Relaxed structures: amorphous Co63B24W13

A learned potential made each cell by melting and quenching, and DFT then relaxed it at 0 K.

A cell of the glass, with its volume free (B24Co62W13), relaxed in r2SCAN:
99
Lattice="9.9991 0 0 0 9.9991 0 0 0 9.9991" pbc="T T T"
B 1.476 1.597 0.128
W 7.679 1.997 0.067
Co 2.704 7.51 0.208
Co 9.104 7.73 0.152
B 7.827 9.494 0.172
B 5.153 4.977 0.321
Co 5.814 9.746 0.327
Co 3.478 0.531 0.529
Co 9.259 4.037 0.525
Co 9.673 0.135 0.567
Co 0.828 5.936 0.78
Co 3.258 5.37 1.019
Co 5.454 2.161 1.069
Co 1.477 3.59 1.472
Co 7.064 4.123 1.544
Co 6.877 7.666 1.47
B 2.31 8.912 1.648
B 8.069 0.511 1.711
Co 9.661 2.078 1.742
B 5.135 6.206 1.73
B 8.506 8.791 1.917
B 4.896 0.585 2.069
Co 1.542 0.758 2.078
Co 8.817 6.227 2.066
W 4.421 8.409 2.112
Co 0.406 8.211 2.213
Co 4.871 4.16 2.322
Co 3.354 2.164 2.499
Co 2.214 6.832 2.606
Co 7.463 2.038 2.736
B 0.878 5.211 2.738
Co 9.096 4.078 2.865
Co 6.76 9.67 3.016
B 5.457 1.987 3.145
Co 6.659 5.976 3.123
Co 2.743 4.493 3.431
Co 4.323 6.346 3.631
W 9.358 0.29 3.671
Co 1.089 2.674 3.653
Co 2.157 9.119 3.714
B 0.165 6.496 3.822
Co 8.378 7.817 3.842
Co 4.466 0.278 4.005
Co 6.618 3.734 4.112
B 3.785 8.2 4.235
B 4.89 4.618 4.261
B 0.449 8.215 4.354
Co 5.812 8.15 4.627
Co 4.276 2.801 4.661
W 8.893 2.723 4.843
Co 0.672 4.735 4.763
Co 8.35 5.498 4.798
W 2.374 1.199 5.003
Co 2.144 6.954 5.018
B 7.538 9.37 5.061
W 6.54 1.36 5.151
B 2.325 3.565 5.284
Co 6.062 5.821 5.415
B 4.17 7.083 5.566
B 9.155 8.865 5.554
Co 3.732 5.109 5.805
B 7.36 4.087 5.923
Co 1.039 9.387 5.946
Co 3.445 8.96 6.108
Co 8.744 0.723 6.24
W 9.941 6.827 6.217
Co 7.577 7.629 6.289
Co 4.441 1.137 6.38
Co 0.892 2.513 6.393
Co 5.498 3.654 6.684
Co 5.891 9.312 6.717
Co 9.271 4.168 6.835
Co 3.266 3.061 7.135
W 1.633 4.952 7.093
Co 5.241 6.98 7.254
Co 7.547 2.619 7.382
Co 7.393 5.451 7.507
Co 2.97 7.023 7.534
B 1.91 8.782 7.695
W 2.235 0.983 7.988
W 9.535 9.164 7.999
B 8.735 7.034 8.157
Co 7.415 0.4 8.287
Co 9.609 1.677 8.455
Co 3.967 5.046 8.479
Co 4.124 9.094 8.493
W 5.158 1.495 8.585
Co 0.956 7.207 8.623
Co 9.64 5.376 8.74
B 5.842 5.733 8.721
W 6.858 8.042 8.724
B 8.176 3.931 8.827
Co 1.126 3.342 8.934
Co 6.104 3.754 9.091
B 2.129 5.552 9.254
Co 1.51 9.351 9.716
W 3.439 3.046 9.907
Co 4.994 7.065 9.94
Co 7.48 5.799 9.958

A cell of the glass, with its volume free (B24Co64W13), relaxed in r2SCAN:
101
Lattice="10.0704 0 0 0 10.0704 0 0 0 10.0704" pbc="T T T"
Co 4.477 4.749 0.01
B 8.704 2.578 0.149
Co 3.353 8.832 0.213
W 6.326 2.956 0.525
B 7.652 1.168 0.596
Co 5.715 8.983 0.605
Co 0.632 2.516 0.692
B 4.03 2.924 0.823
Co 3.028 6.392 1.145
Co 5.559 6.727 1.245
B 9.749 7.879 1.183
Co 7.998 9.434 1.188
Co 2.685 1.388 1.367
Co 7.996 6.872 1.37
W 0.482 10.019 1.372
B 6.322 4.9 1.534
Co 0.232 5.947 1.522
B 4.277 10.065 1.52
Co 2.401 3.918 1.628
Co 8.359 4.409 1.805
Co 6.045 0.911 2.014
B 2.672 9.503 1.997
Co 8.709 1.86 2.06
Co 1.545 7.825 2.269
Co 4.128 8.048 2.566
Co 4.469 5.091 2.671
Co 4.258 2.603 2.822
B 1.792 5.582 2.758
Co 6.624 8.173 2.924
Co 9.117 8.381 3.036
Co 1.08 2.056 3.133
B 8.852 5.996 3.114
Co 0.221 4.171 3.16
Co 6.891 5.766 3.2
W 6.684 3.253 3.301
B 9.656 0.475 3.392
Co 4.051 0.155 3.462
Co 7.577 0.187 3.587
Co 2.567 4.135 4.048
Co 2.872 6.66 4.025
W 1.657 9.592 3.988
Co 0.385 6.682 4.094
Co 8.782 2.169 4.405
Co 5.598 1.42 4.494
Co 5.245 6.584 4.63
B 3.837 8.352 4.589
Co 2.825 1.762 4.753
Co 8.573 4.641 4.809
B 0.406 1.118 4.933
Co 4.864 3.802 5.007
B 6.544 4.909 5.017
Co 7.892 7.03 4.951
W 5.992 8.963 5.228
B 3.612 5.31 5.443
W 9.272 9.168 5.362
B 7.413 0.732 5.639
W 0.706 3.242 5.57
Co 1.664 5.589 5.815
Co 1.726 8.114 5.816
Co 6.982 2.843 5.939
Co 3.656 9.792 5.926
B 4.428 2.143 6.049
B 0.033 7.06 6.098
B 5.173 5.322 6.346
B 8.781 3.441 6.522
Co 3.817 7.232 6.461
Co 1.43 0.569 6.595
Co 2.96 3.423 6.574
Co 9.172 1.348 6.672
Co 5.665 0.904 6.799
Co 7.214 5.019 6.935
Co 6.182 7.193 7.051
Co 8.474 7.107 7.271
Co 7.578 9.426 7.289
B 7.39 1.397 7.423
Co 9.629 5.027 7.41
B 1.538 4.499 7.486
Co 3.379 1.287 7.67
Co 1.251 6.727 7.807
W 0.097 8.971 7.82
Co 3.424 5.305 7.879
W 5.351 3.216 8.023
Co 2.633 8.785 7.983
B 5.422 5.482 8.058
W 5.08 9.176 8.134
W 0.534 2.651 8.245
Co 7.944 3.028 8.352
Co 6.611 0.817 9.089
Co 4.754 7.045 9.147
Co 1.708 0.579 9.237
Co 9.087 0.737 9.242
Co 2.887 2.994 9.243
B 2.798 6.954 9.151
Co 7.343 8.058 9.227
Co 9.347 6.697 9.389
W 7.053 5.444 9.491
W 1.492 5.069 9.637
Co 4.423 1.128 9.835
Co 9.314 4.372 9.795
B 9.276 8.825 9.833
Co 1.199 7.932 9.921

A cell of the glass, with its volume free (B24Co62W13), relaxed in r2SCAN:
99
Lattice="9.9918 0 0 0 9.9918 0 0 0 9.9918" pbc="T T T"
Co 8.255 9.085 0.138
Co 0.543 0.444 0.337
Co 2.743 1.205 0.346
Co 1.001 3.017 0.298
Co 8.45 3.358 0.281
Co 2.285 5.382 0.321
W 0.733 7.98 0.282
W 9.791 5.447 0.477
Co 7.183 5.438 0.562
W 4.836 4.999 1.123
W 6.217 7.838 1.171
B 2.785 3.628 1.348
Co 3.323 7.343 1.295
Co 6.361 0.915 1.369
Co 4.424 2.496 1.53
Co 8.71 1.376 1.566
Co 4.382 9.734 1.686
B 9.574 9.433 1.787
B 9.705 3.16 1.884
Co 8.629 7.214 1.984
Co 1.943 9.428 2.079
Co 6.836 3.284 2.188
Co 1.227 1.766 2.305
Co 1.224 4.346 2.304
Co 1.047 6.619 2.46
B 3.133 1.155 2.58
B 4.744 6.795 2.608
Co 7.723 9.436 2.627
Co 8.809 4.799 2.656
Co 3.228 5.391 2.873
Co 6.637 5.942 2.907
B 8.626 2.689 3.17
Co 4.929 1.473 3.531
Co 2.908 3.11 3.495
Co 0.166 8.5 3.487
B 7.361 7.795 3.607
Co 5.443 8.501 3.559
Co 5.168 3.933 3.652
W 2.882 7.773 3.702
Co 9.684 0.716 3.755
B 3.807 9.8 3.818
Co 7.25 1.392 3.888
Co 0.415 3.115 4.165
Co 4.816 6.192 4.533
Co 7.643 3.879 4.592
Co 1.478 5.166 4.553
W 8.906 6.495 4.552
W 2.128 1.085 4.709
B 1.063 7.091 4.821
B 8.815 2.225 4.897
B 6.689 5.739 4.884
B 3.543 4.664 4.968
Co 8.118 9.34 5.042
B 6.069 2.416 5.181
B 4.535 7.952 5.468
Co 4.08 2.63 5.607
W 5.345 0.235 5.69
Co 6.533 7.749 5.661
Co 2.936 9.139 5.838
Co 0.302 8.661 5.873
Co 5.762 4.315 5.984
Co 2.837 6.722 5.957
Co 0.202 1.535 6.113
Co 9.467 4.073 6.166
Co 7.673 1.437 6.324
W 1.973 3.463 6.332
Co 7.697 5.835 6.572
Co 0.628 6.09 6.675
B 8.356 8.004 6.66
B 1.48 0.1 6.939
B 7.434 3.795 6.907
Co 5.026 6.295 6.922
B 4.163 4.088 7.117
Co 4.524 8.446 7.504
Co 6.942 9.463 7.468
W 5.729 2.309 7.621
W 3.548 0.825 7.755
Co 1.784 8.097 7.781
Co 8.839 2.672 7.924
Co 2.933 5.522 7.943
W 9.411 9.897 7.941
Co 1.237 1.835 8.29
Co 9.32 7.274 8.266
Co 0.746 4.321 8.378
Co 6.857 7.323 8.427
Co 5.79 4.82 8.486
Co 8.323 4.897 8.506
B 1.161 6.32 8.73
B 1.656 9.87 8.786
W 3.457 3.313 9.148
Co 7.425 1.183 9.182
B 2.713 7.108 9.291
Co 4.72 6.841 9.362
Co 5.61 9.542 9.38
B 9.378 1.712 9.537
Co 3.278 8.986 9.607
B 4.802 1.432 9.744
Co 6.155 3.092 9.955
B 8.258 7.081 9.953

A cell of the glass, with its volume free (B24Co64W13), relaxed in r2SCAN:
101
Lattice="10.0957 0 0 0 10.0957 0 0 0 10.0957" pbc="T T T"
Co 9.785 4.035 0.01
W 9.723 1.606 0.061
Co 1.855 0.742 0.187
Co 6.773 0.859 0.153
B 1.339 5.094 0.157
Co 4.426 0.272 0.284
B 3.206 7.3 0.318
B 3.297 2.164 0.48
W 3.497 4.805 0.457
Co 7.888 6.897 0.628
Co 8.441 9.252 0.606
Co 1.508 8.611 0.927
B 6.391 3.188 1.11
Co 1.593 3.12 1.31
W 5.251 6.982 1.339
Co 7.927 4.406 1.542
B 0.133 10.004 1.569
Co 3.596 8.781 1.833
Co 5.238 1.78 1.891
Co 7.976 1.883 1.862
B 9.567 3.294 1.93
Co 2.213 6.524 1.862
Co 6.285 9.49 1.868
B 3.573 2.984 2.004
Co 0.241 5.216 1.979
Co 9.789 7.856 2.187
Co 5.264 4.448 2.283
B 8.6 6.114 2.302
Co 2.794 0.972 2.381
Co 0.277 1.695 2.764
B 6.626 3.103 2.924
Co 7.41 7.513 2.987
Co 8.623 9.931 2.97
Co 2.913 4.485 3.076
B 4.736 0.162 3.171
B 2.137 2.678 3.316
B 5.725 6.232 3.362
Co 0.944 9.742 3.488
Co 5.185 8.317 3.585
Co 7.343 5.131 3.742
B 1.376 5.692 3.673
Co 6.633 1.2 3.759
Co 8.408 2.973 3.934
Co 9.505 6.229 4.031
W 4.288 2.248 4.109
Co 0.643 3.83 4.089
W 3.533 6.64 4.09
Co 1.366 7.653 4.141
B 6.98 9.12 4.058
Co 3.164 9.434 4.279
Co 5.148 4.678 4.687
B 6.362 3.008 4.758
W 9.128 8.434 4.943
B 7.841 0.178 4.969
Co 1.9 1.555 4.975
B 9.017 4.69 5.013
Co 9.659 1.124 5.11
W 6.382 7.077 5.385
Co 5.493 10.024 5.397
B 4.366 8.262 5.508
W 2.891 4.163 5.593
B 9.169 3.083 5.789
Co 1.052 5.872 5.838
Co 7.299 4.316 6.045
Co 1.023 9.455 5.994
W 7.38 1.732 6.358
Co 8.605 6.433 6.408
Co 2.563 7.832 6.435
Co 4.803 2.445 6.505
W 3.381 0.183 6.569
Co 0.88 3.263 6.562
Co 4.084 6.146 6.553
Co 7.426 9.093 6.648
B 5.218 4.546 6.679
B 9.351 4.597 6.748
B 2.679 2.379 6.933
B 9.437 9.376 7.207
Co 5.137 8.311 7.344
Co 6.337 6.056 7.534
Co 0.441 7.558 7.545
Co 1.015 1.041 7.779
Co 9.108 2.883 7.9
Co 6.363 3.509 7.978
W 5.678 0.538 8.075
Co 3.837 4.105 8.133
Co 0.547 5.077 8.149
Co 8.339 0.561 8.383
Co 2.329 6.344 8.496
Co 8.27 7.931 8.486
Co 3.395 1.56 8.608
W 8.261 5.319 8.768
W 2.985 8.959 8.855
Co 1.671 3.125 8.966
Co 4.518 6.686 8.959
Co 0.25 9.278 9.141
B 6.495 6.805 9.348
Co 5.11 2.67 9.735
Co 7.641 2.91 9.695
Co 6.187 8.718 9.657
Co 0.166 6.841 9.943
Co 6.045 4.927 9.987
